Relaxed structures from a DFT study of Al on C's site at the intrinsic stacking fault on (111) in SiC (F-43m)

They can include metastable forms, forms that only their symmetry keeps from distorting, and reference structures, such as a clean host or a free molecule. Many lattices were held, and may come from another functional. Learned potentials proposed many of the starting structures, and made any amorphous part.

A periodic cell with the fault and a point defect at one site (1 Al, 131 C and 132 Si atoms, charge -1), relaxed in r2SCAN:
264
Lattice="9.2362 -5.3325 0 0 10.6651 0 0 0 27.6685" pbc="T T T"
Si 4.621 -2.667 -0.001
Si 7.702 -2.669 0.006
Si 0.001 0 0
Si 3.079 0 0
Si 6.16 -0.001 -0.001
Si 1.54 2.666 0
Si 4.615 2.664 0.006
Si 7.695 2.666 -0.001
Si 0.001 5.335 -0.001
Si 3.079 5.335 -0.001
Si 6.157 5.331 -0.001
Si 1.54 8.003 0.006
C 4.62 -2.667 1.887
C 7.7 -2.667 1.891
C 0.001 0 1.888
C 3.079 0 1.888
C 6.159 0 1.887
C 1.54 2.666 1.888
C 4.617 2.665 1.891
C 7.697 2.666 1.887
C 0 5.334 1.887
C 3.08 5.334 1.887
C 6.157 5.332 1.887
C 1.54 8.001 1.891
Si 6.159 -3.556 2.51
Si 1.54 -0.888 2.512
Si 4.619 -0.889 2.509
Si 7.698 -0.889 2.51
Si 0.002 1.777 2.512
Si 3.078 1.777 2.512
Si 6.158 1.777 2.51
Si 1.54 4.444 2.509
Si 4.618 4.444 2.51
Si 7.697 4.444 2.509
Si 0 7.111 2.51
Si 3.08 7.111 2.51
C 6.158 -3.556 4.395
C 1.54 -0.888 4.396
C 4.619 -0.889 4.394
C 7.698 -0.889 4.395
C 0.001 1.777 4.396
C 3.078 1.777 4.396
C 6.158 1.777 4.395
C 1.54 4.444 4.394
C 4.618 4.444 4.395
C 7.697 4.443 4.394
C 0 7.11 4.395
C 3.079 7.11 4.395
Si 7.698 -4.444 5.019
Si 3.079 -1.778 5.019
Si 6.158 -1.778 5.019
Si 1.54 0.888 5.021
Si 4.618 0.888 5.019
Si 7.697 0.889 5.019
Si 0.001 3.555 5.019
Si 3.079 3.555 5.019
Si 6.158 3.555 5.019
Si 1.54 6.221 5.019
Si 4.619 6.221 5.019
Si 0 8.888 5.019
C 7.697 -4.444 6.902
C 3.079 -1.778 6.902
C 6.158 -1.778 6.901
C 1.54 0.888 6.903
C 4.618 0.888 6.902
C 7.697 0.888 6.901
C 0 3.555 6.902
C 3.079 3.555 6.902
C 6.158 3.555 6.901
C 1.54 6.221 6.901
C 4.618 6.221 6.901
C 0 8.887 6.902
Si 4.618 -2.667 7.527
Si 7.697 -2.667 7.528
Si 0 0 7.528
Si 3.079 0 7.529
Si 6.158 0 7.527
Si 1.54 2.666 7.529
Si 4.619 2.666 7.528
Si 7.697 2.666 7.527
Si 0 5.332 7.527
Si 3.079 5.332 7.527
Si 6.158 5.333 7.527
Si 1.54 7.998 7.528
C 7.696 -2.666 9.408
C 0 -0.001 9.409
C 3.079 0 9.409
C 6.157 0 9.407
C 9.235 -0.001 9.407
C 1.539 2.666 9.409
C 4.619 2.666 9.408
C 7.698 2.665 9.407
C 3.079 5.332 9.407
C 6.157 5.333 9.407
C 1.539 7.997 9.408
C 4.617 7.998 9.407
Si 6.156 -3.555 10.036
Si 9.235 -3.555 10.036
Si 4.619 -0.89 10.033
Si 7.695 -0.888 10.036
Si 3.079 1.778 10.036
Si 6.159 1.778 10.036
Si 1.539 4.445 10.033
Si 4.619 4.444 10.036
Si 7.696 4.443 10.033
Si 0 7.108 10.036
Si 3.078 7.108 10.036
Si 1.539 9.775 10.036
C 9.233 -3.554 11.914
C 4.621 -0.891 11.909
C 7.694 -0.888 11.914
C 3.08 1.778 11.914
C 6.16 1.778 11.914
C 9.235 1.774 11.914
C 1.539 4.447 11.909
C 4.62 4.445 11.914
C 7.693 4.441 11.909
C 3.078 7.106 11.914
C 6.154 7.11 11.914
C 1.539 9.773 11.914
Si 3.084 -1.782 12.544
Si 1.539 0.888 12.546
Si 4.624 0.884 12.544
Si -0.001 3.561 12.544
Si 3.078 3.561 12.544
Si 9.23 3.551 12.544
Si 7.69 6.217 12.544
Si 6.157 -1.779 12.554
Si 7.696 0.888 12.555
Si 6.156 3.554 12.554
Si 1.539 6.221 12.554
Si 4.617 6.221 12.555
C 6.158 -1.779 14.44
C 9.235 -1.763 14.419
C 1.539 0.888 14.426
C 4.631 0.882 14.419
C 7.696 0.888 14.439
C 9.223 3.546 14.419
C 3.079 3.569 14.419
C 6.156 3.554 14.44
C 1.538 6.222 14.44
C 4.617 6.221 14.439
C 7.683 6.214 14.419
C 3.09 8.878 14.419
Si 9.21 -3.541 15.031
Si 3.104 1.792 15.031
Si 1.539 9.745 15.031
Si 4.617 -0.889 15.074
Si 7.695 -0.887 15.078
Si 6.159 1.777 15.078
Si 9.234 1.775 15.078
Si 1.539 4.443 15.074
Si 4.618 4.445 15.079
Si 7.696 4.443 15.074
Si 3.079 7.107 15.079
Si 6.154 7.109 15.078
C 9.187 -3.528 16.886
C 3.127 1.805 16.886
C 1.539 9.72 16.886
C 4.617 -0.889 16.966
C 7.693 -0.885 16.965
C 6.162 1.778 16.965
C 9.234 1.772 16.965
C 1.539 4.442 16.966
C 4.621 4.447 16.965
C 7.697 4.444 16.966
C 3.08 7.105 16.965
C 6.152 7.11 16.965
Si 1.539 0.888 17.333
Si 6.158 -1.779 17.602
Si 9.234 -1.777 17.599
Si 4.62 0.889 17.598
Si 7.696 0.888 17.605
Si 3.08 3.556 17.599
Si 6.156 3.554 17.602
Si 1.539 6.222 17.602
Si 4.617 6.221 17.605
Si 7.694 6.222 17.598
Si -0.001 8.885 17.598
Si 3.078 8.885 17.598
C 6.164 -1.782 19.489
C 9.188 -1.695 19.486
Al 1.54 0.888 19.514
C 4.715 0.889 19.486
C 7.697 0.888 19.491
C 9.188 3.471 19.486
C 3.127 3.638 19.486
C 6.15 3.55 19.489
C 1.539 6.229 19.489
C 4.618 6.221 19.491
C 7.6 6.221 19.486
C 3.126 8.803 19.486
Si 7.701 -2.67 20.115
Si 6.199 -0.01 20.117
Si 9.224 0.039 20.117
Si 7.668 2.635 20.117
Si 4.613 2.663 20.115
Si 6.116 5.322 20.117
Si 3.091 5.373 20.117
Si 1.539 8.004 20.115
Si 4.646 7.967 20.117
Si 3.321 -0.14 20.227
Si 1.54 2.945 20.227
Si 8.994 5.193 20.227
C 4.632 -2.672 22.018
C 7.703 -2.67 22.01
C 6.168 -0.01 22.018
C 4.612 2.662 22.01
C 7.684 2.661 22.018
C 0.003 5.346 22.018
C 3.077 5.346 22.018
C 6.147 5.323 22.018
C 1.54 8.006 22.01
C 3.131 -0.03 22.109
C 1.539 2.726 22.108
C 9.184 5.302 22.108
Si 1.539 -0.888 22.646
Si 7.708 -0.89 22.638
Si 0.001 1.776 22.646
Si 3.078 1.777 22.646
Si 6.151 1.768 22.638
Si 9.232 1.787 22.638
Si 4.608 4.442 22.638
Si 3.083 7.119 22.638
Si 6.164 7.101 22.638
Si 4.648 -0.907 22.684
Si 7.667 4.426 22.684
Si 1.539 4.478 22.684
C 6.163 -3.559 24.532
C 7.704 -0.892 24.533
C -0.001 1.778 24.542
C 3.08 1.778 24.542
C 6.153 1.773 24.533
C 4.613 4.441 24.533
C 0 7.116 24.533
C 3.08 7.116 24.533
C 1.54 9.775 24.542
C 4.641 -0.902 24.566
C 7.675 4.43 24.566
C 1.54 4.47 24.566
Si 7.697 0.889 25.15
Si 4.619 6.221 25.15
Si 3.084 -1.776 25.161
Si 6.172 -1.786 25.169
Si 1.54 0.888 25.156
Si 4.619 0.884 25.161
Si 6.144 3.547 25.169
Si 0.004 3.558 25.161
Si 3.076 3.558 25.161
Si 9.232 3.557 25.161
Si 1.54 6.237 25.169
Si 7.697 6.216 25.161
C 1.54 0.889 27.048
C 7.698 0.889 27.042
C 4.619 6.221 27.042
C 7.697 -4.445 27.051
C 3.08 -1.778 27.05
C 6.167 -1.782 27.055
C 4.619 0.888 27.05
C 0.001 3.556 27.051
C 3.079 3.556 27.051
C 6.15 3.55 27.055
C 1.54 6.231 27.055
C 0 8.887 27.051

A periodic cell with the fault and a point defect at one site (1 Al, 131 C and 132 Si atoms, charge -1), relaxed in r2SCAN:
264
Lattice="9.2362 -5.3325 0 0 10.6651 0 0 0 27.6685" pbc="T T T"
Si 3.317 -0.136 0.097
Si 1.54 2.94 0.097
Si 9 5.196 0.097
C 4.631 -2.671 1.892
C 7.703 -2.669 1.885
C 6.168 -0.008 1.892
C 4.612 2.663 1.885
C 7.684 2.662 1.892
C 0.002 5.346 1.892
C 3.077 5.346 1.892
C 6.147 5.324 1.892
C 1.54 8.006 1.885
C 3.128 -0.028 1.98
C 1.539 2.724 1.979
C 9.186 5.304 1.979
Si 1.539 -0.887 2.52
Si 7.707 -0.89 2.512
Si 0.001 1.777 2.52
Si 3.078 1.778 2.52
Si 6.152 1.77 2.512
Si 9.233 1.787 2.512
Si 4.608 4.443 2.512
Si 3.083 7.12 2.512
Si 6.164 7.102 2.512
Si 4.647 -0.905 2.556
Si 7.668 4.427 2.556
Si 1.54 4.478 2.556
C 6.162 -3.559 4.407
C 9.235 -3.554 4.415
C 4.64 -0.901 4.439
C 7.703 -0.891 4.407
C 3.08 1.778 4.416
C 6.152 1.774 4.407
C 9.235 1.784 4.407
C 4.612 4.442 4.407
C 7.675 4.431 4.439
C 1.539 4.469 4.439
C 3.079 7.117 4.407
C 1.539 9.775 4.416
Si 3.083 -1.776 5.035
Si 6.171 -1.785 5.042
Si 1.539 0.889 5.03
Si 4.618 0.884 5.035
Si 7.697 0.889 5.024
Si 6.144 3.548 5.042
Si 0.004 3.558 5.035
Si 3.075 3.558 5.035
Si 9.232 3.557 5.035
Si 1.539 6.237 5.042
Si 4.618 6.221 5.024
Si 7.696 6.217 5.035
C 3.079 -1.778 6.924
C 6.165 -1.782 6.929
C 1.539 0.889 6.922
C 4.618 0.888 6.925
C 7.696 0.889 6.916
C 0 3.556 6.924
C 3.078 3.556 6.924
C 6.149 3.55 6.928
C 9.235 3.555 6.924
C 1.539 6.23 6.928
C 4.618 6.221 6.916
C 7.696 6.22 6.925
Si 4.62 -2.667 7.541
Si 7.7 -2.669 7.548
Si 0 0 7.543
Si 3.078 0 7.543
Si 6.159 -0.002 7.542
Si 1.539 2.666 7.543
Si 4.614 2.664 7.548
Si 7.694 2.666 7.541
Si 0 5.334 7.541
Si 3.078 5.335 7.541
Si 6.155 5.331 7.541
Si 1.539 8.003 7.548
C 4.618 -2.667 9.429
C 7.698 -2.668 9.434
C -0.001 0 9.43
C 3.078 0 9.43
C 6.158 -0.001 9.429
C 1.539 2.666 9.43
C 4.616 2.665 9.433
C 7.696 2.665 9.429
C -0.001 5.333 9.429
C 3.078 5.333 9.429
C 6.156 5.332 9.429
C 1.539 8.001 9.433
Si 6.157 -3.556 10.052
Si 1.539 -0.888 10.053
Si 4.618 -0.889 10.051
Si 7.697 -0.889 10.052
Si 0 1.777 10.053
Si 3.077 1.777 10.053
Si 6.156 1.777 10.052
Si 1.539 4.444 10.051
Si 4.617 4.443 10.052
Si 7.696 4.443 10.051
Si -0.001 7.11 10.052
Si 3.078 7.11 10.052
C 6.157 -3.556 11.936
C 1.539 -0.888 11.937
C 4.618 -0.889 11.936
C 7.696 -0.889 11.936
C 0 1.777 11.937
C 3.077 1.777 11.937
C 6.157 1.777 11.936
C 1.539 4.444 11.936
C 4.618 4.444 11.936
C 7.696 4.443 11.936
C -0.001 7.11 11.936
C 3.079 7.11 11.936
Si 7.696 -4.444 12.565
Si 3.078 -1.778 12.565
Si 6.157 -1.778 12.565
Si 1.539 0.889 12.567
Si 4.618 0.889 12.565
Si 7.696 0.888 12.565
Si -0.001 3.555 12.565
Si 3.078 3.555 12.565
Si 6.157 3.555 12.565
Si 1.539 6.221 12.565
Si 4.618 6.221 12.565
Si 0 8.887 12.565
C 7.696 -4.444 14.451
C 3.078 -1.778 14.451
C 6.157 -1.778 14.452
C 9.235 -1.777 14.451
C 1.539 0.889 14.453
C 4.618 0.889 14.451
C 7.696 0.889 14.452
C 3.079 3.555 14.451
C 6.157 3.555 14.451
C 1.539 6.221 14.451
C 4.618 6.221 14.452
C 0 8.887 14.451
Si 6.157 -3.555 15.082
Si 1.539 -0.889 15.082
Si 4.617 -0.888 15.08
Si 7.696 -0.888 15.082
Si -0.001 1.778 15.082
Si 3.079 1.778 15.082
Si 6.158 1.777 15.082
Si 1.539 4.443 15.08
Si 4.618 4.444 15.082
Si 7.697 4.444 15.08
Si -0.001 7.109 15.082
Si 3.079 7.109 15.082
C 6.156 -3.554 16.967
C 1.539 -0.889 16.966
C 4.616 -0.888 16.964
C 7.696 -0.888 16.967
C -0.001 1.778 16.966
C 3.079 1.778 16.966
C 6.158 1.778 16.967
C 1.539 4.442 16.964
C 4.619 4.444 16.967
C 7.699 4.445 16.964
C 0 7.109 16.967
C 3.079 7.109 16.967
Si 7.696 -4.443 17.594
Si 3.079 -1.778 17.594
Si 6.153 -1.775 17.593
Si 1.539 0.889 17.594
Si 4.619 0.889 17.594
Si 7.697 0.889 17.598
Si -0.001 3.556 17.594
Si 3.079 3.556 17.594
Si 6.161 3.557 17.593
Si 1.539 6.217 17.593
Si 4.618 6.221 17.598
Si 0 8.887 17.594
C 7.696 -4.441 19.47
C 6.149 -1.772 19.468
C 9.234 -1.777 19.47
C 1.54 0.889 19.471
C 4.62 0.891 19.47
C 7.697 0.889 19.479
C 3.081 3.556 19.47
C 6.166 3.56 19.468
C 1.539 6.212 19.468
C 4.618 6.222 19.479
C 0.001 8.886 19.47
C 3.078 8.886 19.47
Si 4.615 -2.664 20.109
Si 7.686 -2.66 20.092
Si 3.081 -0.001 20.1
Si 6.155 0.002 20.109
Si 1.54 2.669 20.1
Si 4.629 2.673 20.092
Si 7.7 2.668 20.109
Si 0 5.33 20.109
Si 3.079 5.33 20.109
Si 6.16 5.335 20.109
Si 9.235 5.332 20.1
Si 1.539 7.987 20.092
C 4.613 -2.664 21.991
C 7.676 -2.653 21.958
C 3.081 0 21.975
C 6.154 0.005 21.991
C 9.235 -0.004 21.991
C 1.54 2.669 21.974
C 4.64 2.68 21.958
C 7.702 2.668 21.99
C 3.08 5.328 21.99
C 6.162 5.337 21.991
C 9.235 5.332 21.975
C 1.54 7.975 21.958
Si 6.154 -3.549 22.621
Si 9.21 -3.539 22.578
Si 4.614 -0.886 22.624
Si 7.691 -0.887 22.621
Si 3.106 1.794 22.578
Si 6.161 1.783 22.621
Si 1.54 4.44 22.625
Si 4.624 4.445 22.621
Si 7.701 4.447 22.624
Si 0.003 7.105 22.621
Si 3.077 7.105 22.621
Si 1.54 9.746 22.578
C 9.181 -3.522 24.424
C 3.135 1.811 24.424
C 1.54 9.713 24.424
C 6.152 -3.55 24.505
C 4.616 -0.886 24.511
C 7.691 -0.885 24.505
C 6.164 1.783 24.505
C 1.54 4.441 24.511
C 4.625 4.448 24.505
C 7.701 4.446 24.51
C 0.001 7.104 24.505
C 3.079 7.104 24.505
Si 1.54 0.89 24.842
Si 7.693 -4.44 25.14
Si 6.157 -1.776 25.145
Si 9.232 -1.774 25.14
Si 4.623 0.893 25.14
Si 7.698 0.89 25.144
Si 3.084 3.559 25.14
Si 6.159 3.557 25.145
Si 1.54 6.221 25.145
Si 4.619 6.222 25.144
Si 0.001 8.883 25.14
Si 3.079 8.883 25.14
C 6.164 -1.78 27.033
C 9.188 -1.694 27.029
Al 1.54 0.889 27.028
C 4.716 0.891 27.029
C 7.698 0.889 27.032
C 9.189 3.472 27.029
C 3.129 3.639 27.03
C 6.152 3.552 27.033
C 1.54 6.229 27.033
C 4.619 6.222 27.032
C 7.601 6.223 27.029
C 3.126 8.804 27.029
Si 7.701 -2.668 27.658
Si 6.199 -0.008 27.66
Si 9.224 0.04 27.659
Si 7.669 2.636 27.659
Si 4.615 2.665 27.658
Si 6.117 5.324 27.659
Si 3.092 5.374 27.66
Si 1.54 8.003 27.658
Si 4.646 7.969 27.659

A periodic cell with the fault and a point defect at one site (1 Al, 131 C and 132 Si atoms, charge -1), relaxed in r2SCAN:
264
Lattice="9.2362 -5.3325 0 0 10.6651 0 0 0 27.6685" pbc="T T T"
C 4.625 -2.67 1.879
C 7.649 -2.584 1.876
Al 0.001 0 1.872
C 3.177 0.002 1.876
C 6.158 0 1.878
C 7.651 2.582 1.875
C 1.59 2.749 1.876
C 4.613 2.663 1.879
C 0.001 5.34 1.879
C 3.08 5.333 1.878
C 6.062 5.334 1.875
C 1.587 7.915 1.876
Si 6.162 -3.557 2.504
Si 4.661 -0.898 2.505
Si 7.685 -0.849 2.505
Si 6.13 1.746 2.505
Si 3.076 1.775 2.504
Si 4.578 4.435 2.505
Si 1.553 4.484 2.505
Si 0.001 7.114 2.504
Si 3.108 7.079 2.505
Si 1.777 -1.025 2.611
Si 0.001 2.051 2.611
Si 7.461 4.307 2.611
C 6.165 -3.559 4.399
C 4.629 -0.898 4.407
C 7.7 -0.875 4.406
C 3.073 1.774 4.399
C 6.145 1.772 4.406
C 4.608 4.435 4.406
C 1.538 4.457 4.406
C 0.001 7.117 4.399
C 3.092 7.105 4.406
C 1.59 -0.918 4.493
C 0.001 1.835 4.493
C 7.647 4.415 4.493
Si 7.699 -4.445 5.034
Si 6.168 -1.779 5.026
Si 1.539 0.888 5.034
Si 4.613 0.88 5.026
Si 7.694 0.898 5.026
Si 3.069 3.554 5.026
Si 1.544 6.231 5.026
Si 4.625 6.213 5.026
Si 0.001 8.889 5.034
Si 3.108 -1.795 5.07
Si 6.129 3.538 5.07
Si 0.001 3.588 5.07
C 7.696 -4.443 6.93
C 6.164 -1.78 6.921
C 1.541 0.889 6.93
C 4.614 0.884 6.921
C 7.697 0.895 6.921
C 3.073 3.552 6.921
C 1.541 6.227 6.921
C 4.624 6.217 6.921
C 0.001 8.886 6.93
C 3.101 -1.79 6.953
C 6.136 3.542 6.953
C 0.001 3.58 6.953
Si 7.701 -2.664 7.549
Si 0.001 0 7.544
Si 3.08 -0.005 7.549
Si 6.158 0 7.538
Si 1.536 2.669 7.549
Si 7.693 2.668 7.549
Si 3.079 5.332 7.539
Si 6.158 5.327 7.549
Si 1.544 8 7.549
Si 4.632 -2.674 7.556
Si 4.605 2.658 7.556
Si 0.001 5.348 7.556
C 4.626 -2.671 9.442
C 7.698 -2.666 9.438
C 0 -0.001 9.436
C 3.08 -0.001 9.438
C 6.158 -0.001 9.43
C 1.539 2.666 9.438
C 4.611 2.661 9.442
C 7.696 2.666 9.438
C 0 5.341 9.442
C 3.079 5.332 9.43
C 6.158 5.331 9.438
C 1.541 7.998 9.438
Si 6.162 -3.558 10.061
Si 1.54 -0.889 10.056
Si 4.62 -0.891 10.055
Si 7.698 -0.887 10.055
Si 0 1.777 10.056
Si 3.075 1.775 10.061
Si 6.156 1.776 10.055
Si 1.539 4.445 10.055
Si 4.617 4.442 10.055
Si 7.697 4.443 10.056
Si 0 7.114 10.061
Si 3.081 7.109 10.055
C 6.159 -3.557 11.945
C 1.539 -0.889 11.943
C 4.619 -0.89 11.942
C 7.697 -0.888 11.942
C 0 1.777 11.943
C 3.077 1.776 11.946
C 6.157 1.776 11.942
C 1.54 4.444 11.942
C 4.617 4.443 11.942
C 7.697 4.443 11.943
C 0 7.111 11.946
C 3.08 7.109 11.942
Si 7.698 -4.445 12.571
Si 3.079 -1.778 12.568
Si 6.158 -1.778 12.569
Si 1.539 0.888 12.571
Si 4.618 0.888 12.569
Si 7.697 0.889 12.569
Si 0 3.555 12.568
Si 3.078 3.554 12.569
Si 6.157 3.554 12.568
Si 1.54 6.221 12.569
Si 4.619 6.22 12.569
Si 0 8.888 12.571
C 7.697 -4.445 14.459
C 3.079 -1.778 14.458
C 6.158 -1.778 14.458
C 1.539 0.888 14.459
C 4.618 0.888 14.458
C 7.697 0.888 14.458
C 0 3.554 14.458
C 3.079 3.554 14.458
C 6.157 3.554 14.458
C 1.54 6.221 14.458
C 4.618 6.221 14.458
C 0 8.887 14.459
Si 6.157 -3.556 15.087
Si 1.539 -0.889 15.086
Si 4.618 -0.889 15.086
Si 7.697 -0.889 15.086
Si 0 1.777 15.086
Si 3.079 1.777 15.087
Si 6.158 1.777 15.086
Si 1.54 4.443 15.086
Si 4.618 4.443 15.086
Si 7.697 4.443 15.086
Si 0 7.109 15.087
Si 3.079 7.109 15.086
C 6.157 -3.555 16.974
C 1.539 -0.889 16.973
C 4.618 -0.889 16.973
C 7.697 -0.89 16.973
C 0 1.777 16.973
C 3.08 1.777 16.974
C 6.158 1.777 16.973
C 1.54 4.443 16.973
C 4.619 4.444 16.973
C 7.697 4.444 16.973
C 0 7.109 16.974
C 3.079 7.11 16.973
Si 7.697 -4.444 17.599
Si 3.078 -1.777 17.598
Si 6.157 -1.777 17.6
Si 1.54 0.888 17.599
Si 4.619 0.888 17.6
Si 7.697 0.888 17.6
Si 0 3.554 17.598
Si 3.08 3.555 17.6
Si 6.159 3.555 17.598
Si 1.54 6.22 17.6
Si 4.618 6.221 17.6
Si 0 8.887 17.599
C 7.697 -4.444 19.478
C 3.077 -1.777 19.475
C 6.157 -1.777 19.479
C 1.54 0.889 19.478
C 4.62 0.889 19.479
C 7.697 0.887 19.479
C 0.001 3.553 19.475
C 3.081 3.556 19.479
C 6.16 3.556 19.475
C 1.54 6.22 19.48
C 4.617 6.222 19.479
C 0 8.887 19.478
Si 4.615 -2.664 20.106
Si 7.697 -2.666 20.107
Si 0.001 0 20.108
Si 3.08 0 20.107
Si 6.158 0 20.112
Si 1.541 2.666 20.107
Si 4.623 2.668 20.106
Si 7.697 2.665 20.107
Si 0.001 5.328 20.106
Si 3.079 5.332 20.112
Si 6.157 5.333 20.107
Si 1.54 7.998 20.107
C 4.611 -2.662 21.981
C 7.695 -2.666 21.984
C 0.001 0 21.986
C 3.081 0.002 21.984
C 6.158 0 21.993
C 1.542 2.666 21.984
C 4.627 2.671 21.981
C 7.699 2.664 21.984
C 0.001 5.323 21.981
C 3.08 5.333 21.993
C 6.157 5.334 21.984
C 1.539 7.997 21.984
Si 6.148 -3.549 22.606
Si 1.542 -0.89 22.614
Si 4.616 -0.887 22.623
Si 7.698 -0.892 22.622
Si 0.001 1.779 22.614
Si 3.09 1.783 22.606
Si 6.161 1.779 22.622
Si 1.54 4.441 22.623
Si 4.622 4.445 22.623
Si 7.696 4.443 22.614
Si 0.001 7.098 22.606
Si 3.077 7.112 22.622
C 6.137 -3.543 24.472
C 1.542 -0.89 24.489
C 4.615 -0.885 24.505
C 7.696 -0.894 24.505
C 0.001 1.78 24.489
C 3.101 1.79 24.472
C 6.164 1.779 24.504
C 1.542 4.439 24.505
C 4.623 4.448 24.505
C 7.696 4.443 24.489
C 0.001 7.086 24.471
C 3.074 7.112 24.505
Si 7.671 -4.428 25.093
Si 3.076 -1.775 25.139
Si 6.153 -1.777 25.135
Si 1.567 0.904 25.093
Si 4.623 0.894 25.135
Si 7.7 0.883 25.135
Si 0.001 3.551 25.139
Si 3.086 3.556 25.135
Si 6.162 3.557 25.139
Si 1.538 6.216 25.135
Si 4.616 6.226 25.135
Si 0.001 8.857 25.093
C 7.642 -4.412 26.938
C 1.596 0.921 26.938
C 0.001 8.823 26.938
C 3.076 -1.775 27.026
C 6.152 -1.775 27.02
C 4.625 0.893 27.02
C 7.699 0.881 27.019
C 0.001 3.551 27.026
C 3.087 3.558 27.02
C 6.162 3.557 27.026
C 1.539 6.214 27.02
C 4.613 6.226 27.02
Si 0.001 0 27.355
Si 4.618 -2.666 27.66
Si 7.693 -2.664 27.654
Si 3.084 0.003 27.655
Si 6.159 0 27.658
Si 1.545 2.669 27.655
Si 4.62 2.667 27.66
Si 7.698 2.661 27.654
Si 0.001 5.331 27.66
Si 3.08 5.333 27.658
Si 6.154 5.336 27.654
Si 1.54 7.993 27.655
